Relaxed structures: amorphous In84Si10Sn6 oxide

A learned potential made each cell by melting and quenching, and DFT then relaxed it at 0 K.

A cell of the glass, with its volume free (In32O60Si4Sn2), relaxed in r2SCAN+rVV10:
98
Lattice="10.8758 0 0 0 10.8758 0 0 0 10.8758" pbc="T T T"
O 1.499 6.209 0.161
O 9.476 4.282 0.349
O 6.868 7.246 0.287
O 9.505 7.069 0.416
In 2.432 8.429 0.427
In 8.384 0.369 0.484
O 4.017 2.457 0.489
O 1.316 2.855 0.798
In 4.848 0.586 0.974
O 6.528 4.316 1.201
O 4.104 7.302 1.248
In 8.073 5.834 1.379
Si 2.754 2.805 1.474
O 3.516 9.969 1.618
In 10.159 8.677 1.74
O 8.772 1.94 1.882
In 10.504 3.282 1.891
In 4.863 5.439 1.937
O 1.269 8.197 2.127
In 1.798 6.056 2.221
O 8.198 9.888 2.216
O 3.053 4.223 2.307
O 10.836 10.624 2.296
O 5.933 1.156 2.653
O 2.848 1.739 2.743
In 7.053 2.982 2.768
O 0.127 5.1 2.813
In 1.908 10.635 2.89
O 6.227 7.073 3.075
O 9.087 7.431 3.058
In 4.443 8.352 3.054
O 8.15 4.848 3.356
In 9.32 0.615 3.481
O 5.392 4.15 3.655
O 3.189 6.632 3.653
O 10.684 2.272 3.759
Sn 7.699 8.626 3.849
O 2.996 9.35 4.25
In 3.63 3.146 4.325
In 9.834 5.906 4.324
O 5.898 9.456 4.344
O 7.742 1.921 4.629
In 6.509 5.682 4.692
O 1.272 0.45 4.841
In 6.084 0.617 4.839
O 8.829 10.069 4.926
Si 0.61 1.91 5.129
In 2.125 7.6 5.186
O 4.261 1.4 5.412
O 0.064 7.304 5.446
O 7.6 7.474 5.546
O 1.773 2.975 5.567
O 10.149 4.437 5.7
O 4.94 6.69 5.816
In 2.924 10.606 5.947
O 10.301 1.674 6.248
In 8.628 3.107 6.206
O 4.287 4.053 6.167
O 7.295 4.669 6.31
O 2.445 5.843 6.294
Si 4.023 5.598 6.626
In 6.008 8.489 6.607
In 9.002 0.08 6.879
O 1.912 8.885 6.9
O 6.877 10.634 6.87
In 0.782 4.594 7.08
O 4.476 9.717 7.096
In 0.114 8.02 7.445
In 3.457 2.528 7.463
O 2.476 0.757 7.722
O 8.125 1.817 7.886
In 7.872 5.824 7.877
O 4.374 5.774 8.191
O 10.341 10.015 8.176
O 2.134 3.786 8.449
O 9.85 4.374 8.384
O 0.946 6.332 8.432
O 6.625 7.55 8.402
O 5.254 2.347 8.465
O 9.322 7.228 8.473
Sn 6.372 0.692 8.715
In 3.178 9.943 8.736
O 7.301 4.555 9.389
In 2.681 5.548 9.432
O 3.405 8.009 9.546
In 8.815 2.996 9.593
O 7.578 10.237 9.648
Si 10.734 10.535 9.717
In 5.225 7.027 9.945
In 8.182 8.272 9.902
O 4.85 10.74 9.883
O 10.076 1.129 10.045
In 10.487 5.768 9.986
O 1.399 10.055 10.051
In 5.653 3.564 10.181
O 7.01 1.806 10.472
O 4.383 5.16 10.677
O 9.818 9.583 10.72

A cell of the glass, with its volume free (In32O60Si4Sn2), relaxed in r2SCAN+rVV10:
98
Lattice="10.9141 0 0 0 10.9141 0 0 0 10.9141" pbc="T T T"
O 1.4 7.02 0.036
O 0.814 1.764 0.195
In 2.6 10.541 0.266
Si 10.161 10.08 0.379
O 9.184 8.781 0.681
O 8.423 3.072 0.801
O 0.429 4.306 0.934
In 10.427 7.024 0.971
In 3.267 7.149 1.137
O 2.821 3.268 1.208
Si 1.243 2.884 1.29
O 3.776 9.148 1.388
O 5.188 1.52 1.491
O 8.893 5.776 1.629
O 10.265 10.836 1.808
O 6.642 8.393 1.896
O 2.409 0.664 2.029
In 5.459 10.19 2.038
O 7.398 0.001 2.214
In 7.078 2.012 2.312
In 9.678 3.995 2.543
O 4.604 6.273 2.553
O 10.637 8.193 2.688
O 0.527 2.569 2.763
In 8.826 9.587 2.881
O 1.973 6.919 3.081
In 3.722 1.814 3.203
In 0.78 0.398 3.321
In 6.342 7.04 3.395
O 8.593 2.531 3.556
Si 0.943 7.996 3.717
O 2.978 3.538 3.936
O 4.563 10.863 3.921
In 3.338 5.525 3.976
O 1.699 9.4 4.05
O 5.715 2.454 4.055
O 7.431 5.414 4.073
O 10.516 4.872 4.201
O 8.184 8.204 4.278
O 10.022 10.607 4.532
O 1.945 1.24 4.849
O 5.482 8.293 4.942
In 1.091 3.339 4.954
In 9.162 6.272 4.963
O 0.118 7.662 5.134
In 3.543 9.477 5.1
O 7.1 0.036 5.167
In 6.316 4.091 5.199
In 8.783 1.349 5.268
O 2.065 5.175 5.605
O 4.799 5.541 5.572
In 5.429 1.107 5.819
Sn 7.222 9.049 5.948
O 10.509 2.231 6.09
O 7.789 3.054 6.308
In 10.595 9.535 6.306
O 2.915 7.911 6.396
O 7.861 7.13 6.548
In 1.109 6.559 6.701
O 3.837 10.904 6.697
O 5.095 3.081 6.79
O 10.039 5.558 6.879
In 4.866 7.238 6.855
In 1.996 1.051 6.971
O 8.712 10.043 6.991
In 3.469 4.446 7.128
O 2.017 3.019 7.182
In 9.603 3.541 7.459
O 5.852 8.953 7.486
O 1.051 10.289 7.618
O 6.182 0.842 7.933
O 10.772 7.907 7.853
In 6.685 2.932 8.219
Sn 8.953 6.741 8.22
O 4.973 5.7 8.29
O 2.13 5.794 8.35
O 7.976 4.809 8.613
O 8.486 1.976 8.738
In 4.72 10.357 8.697
In 7.845 10.677 8.819
In 1.426 8.563 9.038
O 8.147 8.328 9.092
O 10.74 3.59 9.166
O 3.279 9.095 9.587
O 3.514 0.921 9.751
O 5.547 3.769 9.926
In 0.99 5.123 9.92
Si 5.162 5.424 9.89
O 9.883 6.167 9.968
O 9.417 0.063 10.191
O 6.258 10.115 10.241
In 9.846 2.127 10.338
O 6.447 6.203 10.564
In 8.212 4.94 10.72
O 3.818 5.632 10.721
In 7.091 8.283 10.82
O 0.715 9.638 10.757
In 4.189 2.485 10.853

A cell of the glass, with its volume free (In32O60Si3Sn3), relaxed in r2SCAN+rVV10:
98
Lattice="10.8191 0 0 0 10.8191 0 0 0 10.8191" pbc="T T T"
In 0.955 0.227 0.589
O 3.024 10.034 0.594
In 6.224 6.193 0.882
O 5.918 2.881 1.018
O 10.264 7.258 1.059
O 2.504 7.464 1.085
In 3.973 1.801 1.159
In 9.475 5.305 1.299
O 9.561 0.119 1.352
In 2.972 5.341 1.395
Si 2.597 8.939 1.742
O 5.658 10.202 1.702
In 7.693 10.153 1.849
O 8.4 2.352 1.923
O 7.491 4.815 1.899
Si 7.056 3.245 2.086
O 0.964 1.683 2.184
O 1.149 9.517 2.243
O 3.358 3.47 2.309
O 4.826 6.032 2.462
O 8.019 8.144 2.828
In 10.197 8.427 2.78
O 3.872 0.91 3.007
In 10.011 1.418 3.128
O 3.557 8.915 3.05
O 10.016 4.883 3.238
O 2.321 5.808 3.427
O 6.56 3.187 3.638
Sn 5.104 10.264 3.636
In 4.77 4.269 3.687
O 7.105 0.083 3.788
In 2.333 2.107 3.807
O 10.017 10.232 4.021
In 3.826 7.135 4.19
O 0.403 7.614 4.346
Si 7.291 7.814 4.301
O 5.738 8.345 4.275
Sn 0.676 5.517 4.574
In 8.475 4.353 4.719
O 7.263 6.23 4.677
O 9.301 2.306 4.873
O 1.203 3.542 4.904
In 1.119 9.622 4.968
O 3.962 2.879 5.1
O 1.401 0.817 5.185
O 4.543 5.519 5.332
In 8.536 10.788 5.41
O 8.119 8.628 5.466
O 4.725 10.789 5.532
O 2.825 8.425 5.657
O 9.857 5.622 5.814
In 5.601 1.894 5.939
O 7.042 3.665 6.212
O 1.826 5.614 6.332
In 0.279 2.338 6.354
In 6.191 5.714 6.637
In 3.213 4.074 6.684
O 7.178 0.784 6.767
In 9.315 7.475 6.802
O 0.239 8.78 6.778
O 9.872 0.727 7.008
In 4.147 9.401 6.984
In 1.692 7.397 7.187
O 5.02 7.489 7.408
In 8.208 2.465 7.659
O 7.792 6.41 7.71
O 4.655 2.354 7.764
O 1.884 2.81 7.838
O 10.012 3.504 7.919
O 4.663 4.895 8.027
O 2.342 10.339 7.96
O 8.908 9.152 8.25
In 0.107 10.294 8.329
O 5.256 10.038 8.574
In 7.275 10.334 8.571
In 3.191 1.216 8.739
In 8.938 5.149 8.949
O 10.386 6.756 8.851
O 7.319 3.886 9.022
O 2.625 7.341 8.989
Sn 4.451 6.57 9.115
O 7.683 1.34 9.4
In 5.518 3.214 9.579
In 0.861 3.306 9.686
O 10.778 1.201 9.767
In 9.054 8.177 10.147
O 4.807 1.19 10.203
O 0.279 9.237 10.171
In 1.051 7.168 10.385
O 2.309 1.953 10.577
O 4.662 5.082 10.614
O 5.25 7.691 10.56
O 7.485 9.502 10.645
In 5.048 9.785 10.615
O 9.808 3.841 10.654
O 1.508 5.086 10.728
O 8.085 6.345 10.661
In 9.042 1.811 10.798

A cell of the glass, with its volume free (In32O60Si4Sn2), relaxed in r2SCAN+rVV10:
98
Lattice="11.011 0 0 0 11.011 0 0 0 11.011" pbc="T T T"
O 3.152 0.044 0.193
O 9.634 1.726 0.337
In 7.331 9.35 0.285
In 10.053 10.67 0.385
Si 7.999 1.977 0.467
O 5.599 7.658 0.506
In 9.724 6.934 0.602
O 1.489 2.159 0.691
O 10.512 4.836 1.034
O 4.678 4.317 1.099
In 5.021 0.722 1.235
O 7.296 0.73 1.224
O 7.872 3.354 1.332
O 9.054 9.014 1.322
O 2.375 5.372 1.37
In 4.352 6.373 1.642
O 0.232 7.504 1.917
O 8.424 6.051 2.045
O 0.227 10.615 2.046
In 2.891 3.41 2.271
Sn 9.371 4.261 2.613
O 4.847 2.345 2.684
In 6.214 3.919 2.653
O 3.211 7.605 2.854
O 4.182 10.812 2.931
O 5.689 5.848 3.124
In 1.46 6.366 3.108
O 10.704 2.818 3.242
In 10.701 9.013 3.218
In 0.65 1 3.406
In 7.318 7.116 3.378
O 6.39 8.891 3.731
O 2.396 1.986 3.834
In 4.341 8.98 3.778
O 7.892 3.707 3.913
O 2.302 4.652 3.899
O 10.454 5.303 4.017
O 9.014 8.45 4.306
In 4.322 1.243 4.5
O 9.07 0.668 4.648
O 0.717 7.632 4.713
O 0.631 10.375 4.792
In 0.724 3.726 4.883
In 7.708 10.017 5.003
O 6.226 0.498 5.085
In 7.561 2.133 5.204
O 7.682 6.285 5.296
In 9.842 6.752 5.328
O 5.474 3.144 5.405
O 3.618 9.495 5.668
In 1.628 8.895 6.081
O 5.108 6.904 6.157
In 10.438 0.328 6.292
O 0.585 2.038 6.288
Si 6.712 6.793 6.495
O 0.617 4.725 6.706
O 3.709 1.799 6.793
Si 4.606 3.196 6.76
O 3.412 4.315 6.939
O 7.074 8.389 6.866
O 8.655 10.458 6.999
O 8.151 2.348 7.189
In 5.009 9.227 7.21
O 9.697 7.077 7.317
O 0.195 9.647 7.542
In 3.711 6.293 7.615
O 1.993 7.436 7.649
In 1.707 3.123 7.7
O 6.967 5.825 7.784
O 5.82 10.973 7.971
O 5.475 3.278 8.161
In 8.993 8.768 8.232
In 10.789 5.666 8.332
In 7.661 0.693 8.431
In 7.686 3.892 8.525
O 3.295 9.937 8.569
In 4.142 0.862 8.746
O 4.934 7.811 8.764
O 2.211 1.69 9.209
O 9.587 4.221 9.232
In 1.38 8.994 9.153
O 1.241 4.37 9.441
O 3.84 5.47 9.611
In 6.409 6.704 9.727
O 8.677 10.325 9.753
O 7.469 2.152 9.939
O 0.064 7.097 9.906
O 8.204 7.695 10.032
Sn 4.924 3.876 10.155
O 6.687 4.752 10.222
O 0.743 10.847 10.23
In 4.153 9.033 10.424
O 4.673 1.985 10.489
In 1.904 6.072 10.536
Si 1.916 0.93 10.671
In 10.869 3.34 10.71
O 2.428 8.057 10.717
O 5.663 10.327 10.776

A cell of the glass, with its volume free (In32O60Si4Sn2), relaxed in r2SCAN+rVV10:
98
Lattice="10.8743 0 0 0 10.8743 0 0 0 10.8743" pbc="T T T"
O 7.139 1.999 0.171
O 8.81 7.636 0.244
In 8.055 5.628 0.325
In 5.573 3.504 0.398
O 3.19 7.461 0.366
O 0.832 6.306 0.582
O 7.221 10.122 0.581
O 3.927 4.864 0.688
O 9.528 4.069 0.766
O 6.41 7.274 0.889
In 5.703 0.604 1.156
In 2.731 3.127 1.24
O 4.076 10.241 1.2
O 1.519 1.453 1.719
O 1.463 9.483 1.74
In 8.272 2.668 1.845
In 4.773 6.474 1.763
In 10.626 10.686 1.837
O 7.058 4.396 1.899
Sn 1.775 7.561 1.882
In 10.737 5.169 2.049
In 7.659 8.612 1.964
O 4.661 2.494 2.104
In 2.779 0.049 2.637
O 9.565 1.402 2.741
O 1.506 4.064 2.694
O 6.884 1.23 2.881
O 3.172 6.83 3.045
O 9.27 9.57 3.019
O 0.223 7.074 3.079
In 0.405 2.369 3.326
O 8.259 7.057 3.31
O 9.745 4.313 3.699
O 5.626 5.998 3.696
O 6.238 9.397 3.694
O 0.755 0.195 3.862
In 7.64 5.01 3.966
In 5.456 2.438 4.083
In 7.958 0.152 4.341
O 3.786 0.97 4.271
Sn 9.805 7.997 4.325
O 2.662 9.426 4.454
In 3.785 5.832 4.845
In 6.597 7.647 4.841
O 7.286 3.19 4.887
O 4.032 3.736 5.018
In 4.62 9.955 4.995
Si 1.377 10.214 5.099
O 0.829 2.773 5.272
In 0.222 4.785 5.348
O 8.311 9 5.435
O 6.111 0.887 5.556
O 0.278 9.095 5.6
O 10.229 6.635 5.727
O 4.677 7.699 5.733
O 1.97 5.871 5.833
O 7.512 6.103 5.75
In 2.824 2.267 5.863
O 9.056 0.823 6.062
O 1.727 0.386 6.277
In 10.834 1.571 6.948
In 7.934 2.874 6.903
O 9.748 4.194 6.903
Si 5.577 0.784 7.131
In 1.088 7.376 7.057
O 5.134 10.074 7.052
In 9.211 9.662 7.181
O 4.203 1.67 7.386
In 8.721 6.098 7.373
O 1.483 2.784 7.744
O 6.731 4.428 7.659
In 4.564 8.038 7.78
O 9.945 7.835 7.949
O 6.767 1.402 8.044
O 2.566 8.314 8.182
O 10.738 10.691 8.187
O 6.746 6.986 8.407
O 4.403 5.822 8.514
O 9.432 2.285 8.591
Si 6.016 5.484 8.613
O 1.013 5.919 8.711
O 7.976 9.883 8.789
In 10.785 3.993 9.01
In 2.849 2.053 9.092
O 9.25 5.49 9.367
O 4.979 9.027 9.54
In 8.238 0.861 9.655
Si 0.436 10.492 9.681
O 1.952 0.26 9.778
In 10.496 7.227 9.901
In 2.703 5.712 9.952
In 6.935 8.544 9.981
O 6.364 5.017 10.14
O 0.742 8.97 10.135
O 1.783 3.687 10.235
In 3.086 9.354 10.283
O 4.253 2.053 10.532
O 10.187 0.271 10.708

A cell of the glass, with its volume free (In32O62Si4Sn3), relaxed in r2SCAN+rVV10:
101
Lattice="10.947 0 0 0 10.947 0 0 0 10.947" pbc="T T T"
O 0.023 3.93 0.214
In 4.812 9.347 0.266
In 2.422 7.109 0.668
O 9.225 0.934 0.783
In 7.538 6.999 0.819
O 8.723 5.232 0.931
O 2.585 3.354 0.969
In 9.135 3.148 1.144
In 4.453 4.617 1.115
In 3.73 1.589 1.335
O 0.42 6.546 1.544
O 6.424 8.723 1.502
O 10.367 9.654 1.545
O 6.498 1.485 1.908
O 5.976 5.91 1.951
O 3.783 8.198 1.965
Si 9.843 0.131 2.082
In 1.133 4.407 2.07
O 4.431 10.702 2.073
O 2.934 5.67 2.273
O 0.148 1.091 2.536
O 4.753 3.065 2.736
O 8.456 7.277 2.71
O 7.585 3.482 2.806
O 10.225 3.751 2.81
In 10.361 7.998 2.865
In 6.574 10.592 2.885
Sn 5.483 7.481 3.093
O 8.712 0.035 3.247
O 2.664 1.498 3.341
Si 6.301 2.592 3.295
In 8.244 5.341 3.373
In 3.23 9.614 3.466
Si 1.219 0.878 3.749
O 1.305 10.216 3.984
O 1.668 4.157 4.161
O 1.027 7.631 4.166
O 6.138 9.054 4.175
In 2.426 6.153 4.288
O 6.501 1.304 4.356
O 6.662 6.417 4.545
O 3.891 7.676 4.525
In 3.561 3.104 4.588
In 10.577 3.458 4.828
O 5.895 3.593 4.826
O 9.473 8.812 4.786
O 9.597 5.308 4.934
O 0.711 1.645 5.061
O 3.725 10.426 5.335
In 8.919 10.858 5.404
In 7.516 8.143 5.597
O 3.587 4.967 5.751
In 0.424 8.864 5.79
O 9.096 1.976 5.889
In 5.768 5.315 6.124
In 7.067 2.418 6.2
O 4.116 1.985 6.333
In 4.021 8.478 6.52
O 7.27 10.109 6.502
Si 3.534 0.477 6.603
O 10.471 10.53 6.732
O 0.289 3.736 6.883
O 7.673 4.398 6.918
In 9.715 5.554 6.974
O 0.666 6.573 6.97
O 5.727 7.327 6.98
O 2.078 9.014 7.062
In 0.144 1.546 7.172
O 8.645 7.383 7.174
In 2.052 4.964 7.328
O 2.153 0.781 7.43
O 4.297 10.475 7.749
O 3.288 6.759 7.944
O 6.319 1.848 8.113
O 5.373 4.737 8.218
In 6.331 10.591 8.342
In 4.521 2.852 8.646
In 1.44 7.733 8.604
O 2.596 3.522 8.696
In 7.561 4.431 9.017
O 9.519 5.221 9.008
Sn 5.024 6.667 8.994
In 8.015 8.074 8.969
In 2.304 10.501 9.174
O 0.011 1.423 9.256
O 5.817 8.555 9.364
O 0.512 9.44 9.407
O 8.146 10.153 9.36
O 6.899 6.274 9.797
O 1.209 6.264 10.003
In 9.985 10.674 10.049
O 5.433 0.15 10.247
In 1.407 2.699 10.202
O 3.015 8.763 10.239
O 8.081 2.917 10.283
O 2.574 0.978 10.62
O 9.238 7.667 10.604
Sn 10.304 5.902 10.741
O 4.11 6.158 10.693
In 6.678 1.608 10.803
O 5.011 2.968 10.755
